Relaxed structures from a DFT study of interstitial H near the interface of amorphous Al2O3 on amorphous InGa3Zn2O8

They can include metastable forms and reference structures, such as a clean host or a free molecule. Learned potentials proposed many of the starting structures, and made any amorphous part.

A periodic cell (Al52Ga30HIn10O158Zn20, charge +1), relaxed in r2SCAN:
271
Lattice="11 0 0 0 11 0 0 0 25.3497" pbc="T T T"
Ga 8.383 3.977 0.184
O 0.281 9.9 0.298
In 2.541 3.937 0.41
O 7.885 9.27 0.397
Zn 3.485 0.741 0.68
O 5.687 7.192 0.869
Ga 9.604 9.05 0.91
Ga 5.547 5.237 0.969
Ga 3.408 7.353 1.016
H 5.897 0.344 1.062
Zn 8.224 1.014 1.07
O 3.693 5.495 1.141
O 5.761 3.203 1.198
O 8.97 5.437 1.204
In 10.988 6.197 1.244
O 1.51 7.734 1.2
O 9.012 2.794 1.549
O 2.971 2.345 1.701
Zn 0.021 2.879 1.704
O 3.314 10.136 1.714
O 0.354 0.99 1.78
O 6.366 0.47 1.946
Zn 1.461 9.698 1.905
O 9.051 10.642 2.175
O 0.745 4.504 2.366
O 9.897 7.803 2.351
Ga 5.962 2.18 2.65
O 6 5.441 2.82
Zn 8.346 6.346 2.836
O 3.924 7.84 2.772
Ga 5.638 7.256 3.204
O 7.316 7.923 3.213
Ga 10.382 0.37 3.271
Zn 8.773 3.553 3.322
In 7.371 9.948 3.333
Ga 3.854 9.86 3.444
Ga 2.8 2.036 3.484
O 0.44 9.823 3.635
O 7.351 2.268 3.818
O 4.639 2.515 3.918
O 1.03 6.762 3.913
Zn 4.801 4.593 4.019
Ga 10.753 8.07 3.978
O 2.848 0.354 4.102
Ga 1.278 4.858 4.105
O 10.004 1.881 4.307
O 8.727 5.132 4.325
O 5.508 9.884 4.25
Zn 2.873 7.176 4.409
O 1.744 2.989 4.584
O 3.122 5.231 4.736
O 8.679 10.645 4.89
O 5.199 7.244 5.089
O 3.099 8.967 5.055
Zn 1.697 10.322 5.193
Ga 8.276 1.461 5.252
O 10.016 7.965 5.627
Ga 5.42 2.375 5.659
O 5.905 4.172 5.658
O 0.506 4.723 5.835
Zn 10.668 2.949 5.892
Ga 4.882 8.929 5.924
O 6.643 1.123 6.166
In 7.777 4.958 6.235
Zn 4.755 5.979 6.425
O 8.742 2.819 6.523
In 2.412 3.905 6.567
Zn 10.724 6.323 6.633
In 8.998 9.469 6.647
O 0.553 10.307 6.678
O 3.954 2.425 6.763
O 6.928 9.079 7.019
O 4.593 10.491 6.952
O 0.925 2.492 7.445
O 9.161 5.72 7.497
O 1.316 7.074 7.458
O 6.289 6 7.621
Ga 6.368 10.794 7.569
Zn 1.461 0.624 7.738
O 3.631 5.133 7.75
O 4.236 8.046 7.759
Ga 0.816 8.764 7.763
O 8.569 0.124 8.081
Ga 4.376 1.928 8.479
In 7.992 2.246 8.51
O 10.06 8.877 8.451
Ga 3.845 9.788 8.565
O 6.076 1.267 8.744
Zn 2.855 6.753 8.719
In 6.154 7.794 8.774
O 3.105 0.7 8.856
Ga 5.4 4.834 8.93
O 2.031 9.473 8.899
O 7.091 4.031 9.099
Ga 0.338 2.739 9.22
Zn 8.738 5.15 9.281
O 9.622 3.227 9.538
O 5.58 9.801 9.456
O 0.191 0.834 9.612
O 4.435 3.319 9.662
Ga 9.522 10.902 9.745
O 1.578 3.963 9.818
Ga 9.497 7.914 9.925
O 4.852 6.314 9.962
O 7.771 7.323 9.96
Zn 1.876 0.001 10.325
O 10.061 6.24 10.359
O 8.201 1.025 10.544
Zn 6.278 0.3 10.579
O 2.099 6.924 10.623
Ga 3.033 3.354 10.84
O 9.786 9.48 10.977
In 0.728 5.404 11.202
O 3.015 9.802 11.292
O 2.396 1.726 11.455
In 9.153 2.6 11.684
Zn 7.836 6.317 11.742
Ga 4.43 6.365 11.767
Ga 2.201 8.3 11.884
O 3.518 4.674 12.048
O 5.29 1.048 12.059
O 10.994 3.535 12.064
O 8.201 4.469 12.13
O 6.076 6.918 12.4
Zn 3.654 0.171 12.505
O 10.277 1.042 12.797
Ga 1.05 1.536 12.769
Ga 9.858 9.123 12.842
O 3.495 7.481 12.969
O 8.506 7.85 12.95
O 0.633 8.343 12.979
O 0.662 5.656 13.298
Ga 6.179 1.875 13.406
O 1.958 0.046 13.477
Ga 6.748 8.252 13.534
O 8.027 2.112 13.608
O 5.99 3.688 13.667
Al 0.163 4.066 13.845
Zn 4.108 4.133 13.77
Al 7.832 4.102 13.822
O 6.577 10.049 13.764
O 1.384 2.781 14.023
Al 0.724 7.082 14.272
O 9.722 10.027 14.438
Ga 9.452 0.942 14.575
O 9.54 4.022 14.585
O 7.511 5.618 14.785
Al 3.763 7.516 14.804
O 4.217 5.716 15.006
O 5.529 1.37 15.116
O 5.785 7.626 15.085
O 3.404 9.316 15.082
Al 2.034 10.481 15.12
O 2.115 6.835 15.272
O 10.358 7.295 15.329
Al 6.495 10.853 15.304
O 3.321 3.441 15.513
Al 5.892 5.801 15.618
Al 8.798 6.503 15.72
Al 1.524 2.515 15.804
O 0.852 4.303 15.85
Al 2.554 5.152 15.85
O 8.086 0.381 15.908
O 10.574 1.909 15.871
Al 9.981 9.006 15.948
O 2.343 0.953 16.035
O 0.717 9.666 16.03
O 8.296 8.226 16.081
Al 4.829 2.71 16.164
Al 9.866 3.575 16.37
O 5.862 4.138 16.476
O 5.78 9.82 16.516
Al 6.627 8.226 16.731
Al 4.112 9.373 16.723
O 9.054 5.197 16.928
O 8.166 2.884 16.953
O 4.123 7.662 17.02
O 6.743 6.385 17.175
Al 7.383 4.435 17.357
Al 8.058 1.222 17.471
O 2.66 5.315 17.598
O 4.401 1.961 17.663
O 2.977 10.208 17.66
O 1.642 2.579 17.759
Al 1.219 9.638 17.758
Al 2.778 1.036 17.91
Al 2.953 6.987 18.147
O 10.274 9.132 18.099
O 10.421 3.484 18.186
O 1.493 7.974 18.231
O 6.632 0.639 18.34
Al 1.294 4.346 18.343
O 9.453 0.824 18.488
Al 0.02 1.814 18.524
O 6.946 8.56 18.457
O 0.999 0.224 18.578
O 0.226 5.744 18.602
Al 9.564 5.07 18.944
Al 7.346 6.854 18.922
Al 10.85 7.455 18.948
O 7.604 4.789 19.083
O 9.093 6.879 19.084
Al 5.227 1.58 19.212
Al 9.539 10.25 19.347
Al 6.478 10.085 19.364
O 3.497 0.96 19.677
O 4.844 9.367 19.689
O 3.553 6.812 19.782
O 6.043 2.933 20.147
O 1.996 4.25 20.067
O 6.061 6.46 20.089
O 0.571 1.909 20.241
O 8.043 10.071 20.248
Al 1.086 0.161 20.471
Al 6.249 4.721 20.518
O 5.801 0.482 20.636
O 2.229 9.772 20.625
O 9.883 4.702 20.67
O 0.29 7.528 20.67
Al 5.003 7.839 20.654
Al 3.911 10.511 20.697
Al 3.035 5.508 20.828
O 10.538 10.327 20.767
Al 1.403 3.039 21.238
O 4.468 4.631 21.423
Al 6.65 1.837 21.486
Al 0.134 5.854 21.514
Al 1.837 8.162 21.535
O 6.333 8.541 21.695
O 1.885 6.258 21.928
O 3.693 8.177 21.913
Al 7.684 9.553 21.912
O 8.329 2.343 21.994
O 7.27 4.888 22.04
Al 8.967 4.237 22.144
O 2.782 2.44 22.246
O 1.079 0.42 22.279
O 0.518 3.983 22.398
O 4.032 10.931 22.539
Al 10.718 10.176 22.582
Al 4.217 3.391 22.662
O 9.866 6.061 22.738
O 9.189 9.07 22.739
O 7.186 0.08 22.889
O 5.7 2.435 22.873
Al 2.567 0.817 23.032
O 0.917 8.844 23.041
Al 6.652 5.784 23.448
Al 8.494 1.316 23.457
Al 4.318 7.931 23.512
O 5.077 6.394 23.566
Al 9.331 7.478 23.551
Al 5.484 10.792 23.605
O 10.014 0.485 23.913
O 9.347 3.839 23.94
Al 0.111 3.975 24.068
O 7.672 7.1 24.064
O 5.483 9.137 24.233
O 4.104 3.473 24.427
O 2.13 0.56 24.686
O 2.974 8.048 24.659
O 7.602 1.993 24.849
Al 5.766 2.611 24.773
O 6.695 4.594 24.839
Al 1.143 8.4 24.778
O 5.183 0.856 25.009
O 0.985 5.172 25.009
O 10.374 7.684 24.983
O 0.552 2.602 25.099
Al 6.695 8.173 25.137
Al 0.429 0.754 25.228

A periodic cell (Al52Ga30HIn10O158Zn20, charge +1), relaxed in r2SCAN:
271
Lattice="11 0 0 0 11 0 0 0 25.3497" pbc="T T T"
Ga 8.366 3.83 0.232
O 7.885 9.356 0.231
O 0.304 9.911 0.313
In 2.479 3.926 0.397
Zn 3.621 0.97 0.568
Zn 7.553 0.3 0.7
H 3.609 9.576 0.816
Ga 5.591 5.192 0.977
O 5.885 7.131 0.968
Ga 9.588 9.072 0.963
O 3.714 5.441 1.148
Ga 3.165 7.183 1.068
O 5.756 3.139 1.209
O 8.875 5.407 1.191
In 10.869 6.135 1.216
O 1.382 7.625 1.194
O 3.363 10.193 1.53
O 8.985 2.769 1.628
O 2.921 2.356 1.691
Zn 10.929 2.852 1.722
O 0.316 0.954 1.779
Zn 1.402 10.235 1.965
O 8.954 10.54 2.136
O 6.258 0.311 2.163
O 0.763 4.465 2.332
O 9.827 7.757 2.352
Ga 6.035 2.051 2.627
O 3.887 7.9 2.673
O 5.978 5.406 2.837
Zn 8.296 6.389 2.836
Ga 5.615 7.236 3.103
Ga 10.174 0.374 3.236
Zn 8.693 3.639 3.29
O 7.259 7.956 3.316
Ga 3.845 9.763 3.401
Ga 2.811 2.013 3.471
In 7.272 9.989 3.481
O 0.315 9.843 3.602
O 2.657 0.21 3.727
O 4.627 2.438 3.89
O 1.022 6.731 3.918
Ga 10.75 8.052 3.938
O 7.254 2.428 3.952
Zn 4.77 4.512 3.961
Ga 1.255 4.811 4.081
O 9.978 1.91 4.28
O 8.732 5.196 4.33
Zn 2.863 7.112 4.436
O 5.379 9.851 4.376
O 1.73 2.885 4.606
O 3.09 5.138 4.672
O 8.698 10.705 4.888
O 4.989 7.22 5.011
O 2.953 8.963 5.009
Zn 1.575 10.335 5.094
Ga 8.293 1.532 5.24
Ga 5.484 2.407 5.595
O 10.072 8.01 5.625
O 5.896 4.218 5.652
O 0.527 4.695 5.823
Zn 10.699 2.914 5.886
Ga 4.651 8.879 5.944
O 6.662 1.117 6.145
In 7.816 4.972 6.235
Zn 4.83 5.902 6.363
O 8.757 2.86 6.522
In 2.443 3.865 6.543
Zn 10.762 6.335 6.589
O 4.017 2.403 6.734
In 9.109 9.551 6.67
O 0.58 10.325 6.68
O 4.54 10.472 6.973
O 7.062 9.142 7.127
O 1.377 7.069 7.425
O 0.952 2.475 7.454
O 9.213 5.738 7.488
Ga 6.32 10.794 7.457
O 6.326 6.04 7.593
O 3.678 5.109 7.714
O 4.239 8.057 7.739
Ga 0.868 8.754 7.745
Zn 1.502 0.607 7.776
O 8.793 0.218 8.076
Ga 4.429 1.927 8.459
In 8.028 2.223 8.492
O 10.127 8.853 8.45
Ga 3.856 9.795 8.639
O 6.117 1.199 8.717
Zn 2.908 6.724 8.684
In 6.199 7.822 8.752
O 3.144 0.734 8.902
Ga 5.433 4.846 8.893
O 2.035 9.521 8.896
O 7.119 4.028 9.029
Ga 0.365 2.755 9.227
Zn 8.784 5.143 9.257
O 9.638 3.227 9.529
O 5.533 9.742 9.541
O 4.495 3.316 9.648
O 0.248 0.875 9.688
O 1.629 3.975 9.799
Ga 9.588 10.928 9.77
O 4.869 6.32 9.927
Ga 9.527 7.913 9.911
O 7.803 7.316 9.954
Zn 1.907 0.049 10.371
O 10.091 6.241 10.361
Zn 6.297 0.257 10.572
O 8.212 1.005 10.553
O 2.145 6.95 10.603
Ga 3.087 3.361 10.819
O 9.816 9.481 10.977
In 0.785 5.429 11.161
O 3.021 9.822 11.31
O 2.445 1.773 11.517
In 9.141 2.588 11.663
Zn 7.862 6.32 11.728
Ga 4.449 6.38 11.737
Ga 2.218 8.311 11.888
O 5.317 1.047 12.046
O 0.003 3.535 11.975
O 3.535 4.695 12.03
O 8.233 4.471 12.139
O 6.094 6.917 12.383
Zn 3.681 0.186 12.524
O 10.3 1.091 12.822
Ga 1.079 1.577 12.805
Ga 9.87 9.116 12.84
O 8.518 7.848 12.947
O 3.512 7.48 12.961
O 0.652 8.341 12.985
O 0.64 5.655 13.277
Ga 6.187 1.886 13.395
O 1.973 0.083 13.492
Ga 6.757 8.249 13.525
O 8.034 2.128 13.613
O 5.994 3.699 13.649
Al 0.076 4.066 13.695
Al 7.834 4.104 13.825
Zn 4.113 4.159 13.762
O 6.585 10.048 13.754
O 1.306 2.862 14.072
Al 0.725 7.071 14.27
O 9.733 10.031 14.431
Ga 9.461 0.949 14.585
O 9.561 4.039 14.596
O 7.519 5.618 14.785
Al 3.767 7.51 14.796
O 4.23 5.719 15.013
O 5.531 1.374 15.101
O 5.789 7.628 15.075
O 3.392 9.311 15.072
Al 2.029 10.487 15.127
O 2.118 6.807 15.26
O 10.36 7.291 15.327
Al 6.501 10.857 15.291
O 3.32 3.444 15.499
Al 5.902 5.802 15.62
Al 8.799 6.503 15.729
Al 1.49 2.522 15.844
O 8.091 0.382 15.903
O 10.569 1.909 15.892
Al 2.583 5.148 15.887
Al 9.982 9.004 15.946
O 2.331 0.964 16.033
O 0.716 9.664 16.032
O 0.889 4.293 16.117
O 8.296 8.227 16.077
Al 4.826 2.71 16.156
Al 9.884 3.581 16.396
O 5.866 4.134 16.469
O 5.777 9.828 16.499
Al 6.621 8.231 16.723
Al 4.111 9.38 16.707
O 9.049 5.193 16.935
O 8.166 2.881 16.953
O 4.133 7.675 17.024
O 6.741 6.39 17.172
Al 7.381 4.427 17.363
Al 8.063 1.219 17.471
O 2.723 5.333 17.631
O 2.975 10.208 17.65
O 4.396 1.957 17.652
O 1.635 2.534 17.805
Al 1.215 9.628 17.762
Al 2.772 1.032 17.914
O 10.272 9.117 18.096
O 10.393 3.465 18.224
Al 1.268 4.356 18.233
Al 2.976 7.005 18.17
O 1.499 7.97 18.241
O 6.628 0.638 18.332
O 6.935 8.568 18.447
O 9.447 0.807 18.497
O 0.989 0.196 18.601
Al 0.017 1.804 18.559
O 0.21 5.745 18.586
Al 7.338 6.863 18.922
Al 9.558 5.07 18.956
Al 10.85 7.447 18.956
O 7.586 4.802 19.087
O 9.084 6.883 19.095
Al 5.224 1.585 19.202
Al 9.536 10.23 19.348
Al 6.476 10.092 19.359
O 3.502 0.948 19.669
O 4.854 9.361 19.726
O 3.546 6.841 19.818
O 1.968 4.255 20.037
O 6.022 2.957 20.125
O 6.062 6.487 20.111
O 8.035 10.042 20.245
O 0.557 1.873 20.275
Al 1.079 0.127 20.484
Al 6.235 4.74 20.52
O 5.816 0.502 20.633
O 2.231 9.737 20.633
O 9.859 4.713 20.686
O 0.288 7.503 20.684
Al 4.993 7.843 20.707
Al 3.894 10.508 20.688
Al 3.01 5.498 20.808
O 10.532 10.295 20.772
Al 1.401 3.044 21.211
O 4.454 4.657 21.437
Al 6.641 1.874 21.465
Al 0.13 5.829 21.53
Al 1.833 8.13 21.561
O 6.301 8.561 21.771
O 1.88 6.23 21.945
Al 7.688 9.545 21.914
O 8.322 2.343 21.974
O 7.254 4.896 22.046
O 3.679 8.139 21.983
Al 8.944 4.224 22.149
O 2.776 2.43 22.225
O 1.093 0.363 22.293
O 0.506 3.96 22.389
O 4.022 10.912 22.514
Al 10.716 10.137 22.584
Al 4.197 3.397 22.661
O 9.19 9.036 22.718
O 5.711 2.498 22.843
O 9.884 6.024 22.787
O 7.201 0.059 22.895
Al 2.57 0.813 23.03
O 0.908 8.8 23.08
Al 8.51 1.328 23.446
Al 6.638 5.749 23.481
Al 5.486 10.751 23.549
Al 9.319 7.462 23.551
Al 4.285 7.915 23.589
O 5.076 6.394 23.705
O 10.021 0.462 23.873
O 9.309 3.777 23.941
Al 0.07 3.969 24.051
O 7.664 7.077 24.058
O 5.439 9.132 24.3
O 4.067 3.446 24.431
O 2.141 0.602 24.702
Al 5.793 2.618 24.745
O 6.684 4.51 24.828
O 2.974 8.123 24.785
Al 1.079 8.403 24.843
O 5.213 0.876 24.884
O 7.606 1.913 24.869
O 0.95 5.173 24.984
O 10.295 7.719 25.011
O 0.515 2.606 25.102
Al 6.694 8.144 25.124
Al 0.395 0.771 25.173

A periodic cell (Al52Ga30HIn10O158Zn20, net moment 1 μB), relaxed in r2SCAN:
271
Lattice="11 0 0 0 11 0 0 0 25.3497" pbc="T T T"
Ga 8.378 3.843 0.221
O 7.905 9.361 0.213
O 0.324 9.913 0.304
In 2.483 3.928 0.402
Zn 3.635 0.966 0.571
Zn 7.593 0.314 0.702
H 3.616 9.573 0.798
O 5.877 7.129 0.931
Ga 5.601 5.192 0.973
Ga 9.606 9.076 0.957
O 3.726 5.442 1.132
Ga 3.191 7.189 1.059
O 5.768 3.143 1.198
O 8.89 5.424 1.157
In 10.891 6.137 1.21
O 1.404 7.623 1.174
O 3.377 10.188 1.516
O 8.998 2.778 1.607
O 2.936 2.354 1.683
Zn 10.939 2.848 1.728
O 0.326 0.953 1.774
Zn 1.417 10.241 1.971
O 6.273 0.315 2.14
O 8.976 10.548 2.117
O 0.794 4.463 2.306
O 9.848 7.76 2.339
Ga 6.046 2.051 2.619
O 3.906 7.899 2.666
O 5.993 5.411 2.826
Zn 8.312 6.389 2.816
Ga 5.629 7.237 3.114
Ga 10.183 0.369 3.251
Zn 8.721 3.625 3.292
O 7.274 7.967 3.262
Ga 3.862 9.761 3.395
Ga 2.824 2.012 3.466
In 7.289 9.999 3.47
O 0.332 9.84 3.602
O 2.669 0.206 3.713
O 4.641 2.433 3.881
O 7.273 2.426 3.933
O 1.044 6.733 3.886
Ga 10.766 8.047 3.933
Zn 4.792 4.509 3.96
Ga 1.276 4.813 4.064
O 9.986 1.936 4.259
O 8.747 5.202 4.306
Zn 2.879 7.115 4.435
O 5.401 9.855 4.363
O 1.742 2.895 4.589
O 3.108 5.149 4.66
O 8.736 10.715 4.861
O 5.029 7.22 5.006
O 2.987 8.961 5.008
Zn 1.601 10.325 5.096
Ga 8.302 1.539 5.236
Ga 5.484 2.397 5.598
O 5.907 4.208 5.643
O 10.09 8.002 5.62
O 0.537 4.709 5.801
Zn 10.703 2.931 5.878
Ga 4.699 8.884 5.94
O 6.673 1.106 6.126
In 7.834 4.98 6.215
Zn 4.852 5.9 6.36
O 8.759 2.871 6.515
In 2.451 3.88 6.54
Zn 10.78 6.336 6.596
O 4.008 2.393 6.724
In 9.116 9.541 6.656
O 0.615 10.321 6.692
O 4.574 10.475 6.974
O 7.061 9.121 7.095
O 0.95 2.497 7.443
O 9.226 5.74 7.485
O 1.381 7.067 7.453
Ga 6.364 10.794 7.466
O 6.352 6.023 7.586
Zn 1.526 0.644 7.734
O 3.699 5.11 7.712
O 4.268 8.05 7.719
Ga 0.885 8.761 7.768
O 8.744 0.206 8.06
Ga 4.427 1.915 8.449
In 8.028 2.24 8.491
O 10.136 8.888 8.47
Ga 3.881 9.784 8.625
O 6.119 1.204 8.714
Zn 2.939 6.734 8.675
In 6.224 7.811 8.742
O 3.14 0.716 8.888
Ga 5.448 4.836 8.894
O 2.076 9.455 8.941
O 7.131 4.034 9.086
Ga 0.369 2.752 9.222
Zn 8.799 5.158 9.257
O 9.645 3.233 9.531
O 5.555 9.732 9.539
O 4.499 3.304 9.643
O 0.244 0.864 9.67
Ga 9.583 10.91 9.745
O 1.64 3.967 9.798
O 4.889 6.321 9.911
Ga 9.548 7.91 9.919
O 7.829 7.283 9.951
Zn 1.897 0.017 10.345
O 10.153 6.248 10.338
Zn 6.306 0.259 10.567
O 8.219 1 10.55
O 2.254 6.929 10.663
Ga 3.096 3.349 10.815
O 9.81 9.476 10.991
In 0.827 5.428 11.159
O 3.023 9.839 11.338
O 2.447 1.765 11.518
In 9.138 2.592 11.647
Zn 7.812 6.311 11.724
Ga 4.381 6.408 11.701
Ga 2.223 8.334 11.918
O 5.324 1.06 12.045
O 0.009 3.527 11.97
O 3.527 4.69 12.028
O 8.244 4.481 12.154
O 6.049 6.93 12.368
Zn 3.67 0.225 12.517
O 10.293 1.102 12.835
Ga 1.073 1.586 12.798
Ga 9.852 9.104 12.842
O 3.502 7.492 12.998
O 8.496 7.836 12.96
O 0.646 8.34 12.996
O 0.652 5.65 13.281
Ga 6.19 1.893 13.395
O 1.965 0.097 13.504
Ga 6.729 8.249 13.508
O 8.035 2.137 13.627
O 5.998 3.704 13.668
Al 0.07 4.064 13.679
Al 7.841 4.101 13.833
Zn 4.121 4.176 13.754
O 6.58 10.047 13.758
O 1.296 2.865 14.08
Al 0.732 7.065 14.271
O 9.729 10.028 14.433
Ga 9.464 0.951 14.584
O 9.571 4.048 14.605
O 7.521 5.614 14.796
Al 3.764 7.513 14.817
O 4.229 5.72 15.028
O 5.533 1.376 15.105
O 5.793 7.627 15.082
O 3.389 9.317 15.088
Al 2.027 10.492 15.13
O 2.115 6.806 15.28
O 10.365 7.289 15.326
Al 6.501 10.859 15.291
O 3.321 3.444 15.499
Al 5.903 5.802 15.623
Al 8.805 6.503 15.725
Al 1.49 2.523 15.846
O 8.092 0.382 15.904
O 10.571 1.91 15.906
Al 2.589 5.145 15.892
Al 9.986 9.004 15.938
O 2.333 0.965 16.043
O 0.715 9.669 16.039
O 0.897 4.292 16.145
O 8.306 8.223 16.09
Al 4.828 2.712 16.153
Al 9.891 3.585 16.399
O 5.865 4.136 16.479
O 5.782 9.829 16.503
Al 6.627 8.232 16.722
Al 4.114 9.388 16.716
O 9.054 5.198 16.939
O 8.169 2.885 16.954
O 4.134 7.681 17.024
O 6.741 6.391 17.178
Al 7.385 4.431 17.363
Al 8.067 1.223 17.469
O 2.733 5.334 17.636
O 4.399 1.958 17.652
O 2.977 10.211 17.662
O 1.639 2.534 17.814
Al 1.217 9.63 17.767
Al 2.775 1.036 17.916
O 10.28 9.118 18.108
O 10.394 3.469 18.228
Al 1.269 4.36 18.223
Al 2.977 7.007 18.168
O 1.503 7.972 18.241
O 6.633 0.64 18.329
O 6.939 8.569 18.448
O 9.45 0.813 18.497
O 0.988 0.199 18.603
Al 0.02 1.808 18.558
O 0.213 5.75 18.582
Al 7.343 6.865 18.922
Al 9.563 5.074 18.955
Al 10.853 7.45 18.959
O 7.593 4.803 19.087
O 9.087 6.885 19.1
Al 5.229 1.585 19.2
Al 9.545 10.238 19.349
Al 6.481 10.093 19.36
O 3.505 0.952 19.671
O 4.854 9.364 19.714
O 3.552 6.845 19.814
O 1.971 4.261 20.032
O 6.033 2.953 20.118
O 6.065 6.485 20.107
O 8.044 10.051 20.24
O 0.56 1.879 20.275
Al 1.085 0.133 20.484
Al 6.239 4.738 20.515
O 5.821 0.501 20.627
O 2.232 9.74 20.625
O 9.869 4.714 20.682
O 0.295 7.504 20.684
Al 4.999 7.847 20.698
Al 3.897 10.507 20.685
Al 3.017 5.5 20.801
O 10.537 10.304 20.776
Al 1.41 3.048 21.206
O 4.459 4.651 21.419
Al 6.65 1.87 21.461
Al 0.141 5.828 21.531
Al 1.841 8.135 21.558
O 6.314 8.569 21.746
O 1.893 6.236 21.94
Al 7.699 9.551 21.908
O 8.332 2.345 21.961
O 7.262 4.898 22.036
O 3.688 8.155 21.972
Al 8.95 4.226 22.142
O 2.786 2.435 22.217
O 1.106 0.369 22.29
O 0.52 3.969 22.383
O 4.03 10.916 22.506
Al 10.726 10.143 22.587
Al 4.205 3.402 22.657
O 9.2 9.04 22.711
O 5.719 2.504 22.832
O 9.888 6.028 22.779
O 7.21 0.069 22.879
Al 2.582 0.821 23.029
O 0.921 8.806 23.072
Al 8.524 1.337 23.439
Al 6.646 5.753 23.471
Al 9.328 7.465 23.548
Al 5.496 10.758 23.541
Al 4.3 7.918 23.576
O 5.077 6.389 23.651
O 10.031 0.464 23.866
O 9.32 3.77 23.924
Al 0.082 3.966 24.046
O 7.669 7.085 24.042
O 5.459 9.134 24.278
O 4.074 3.453 24.423
O 2.154 0.607 24.697
Al 5.801 2.623 24.739
O 6.693 4.514 24.812
O 2.993 8.13 24.772
Al 1.097 8.407 24.837
O 5.215 0.884 24.867
O 7.613 1.916 24.856
O 0.96 5.175 24.966
O 10.312 7.724 24.998
O 0.523 2.605 25.093
Al 6.71 8.154 25.119
Al 0.41 0.772 25.179
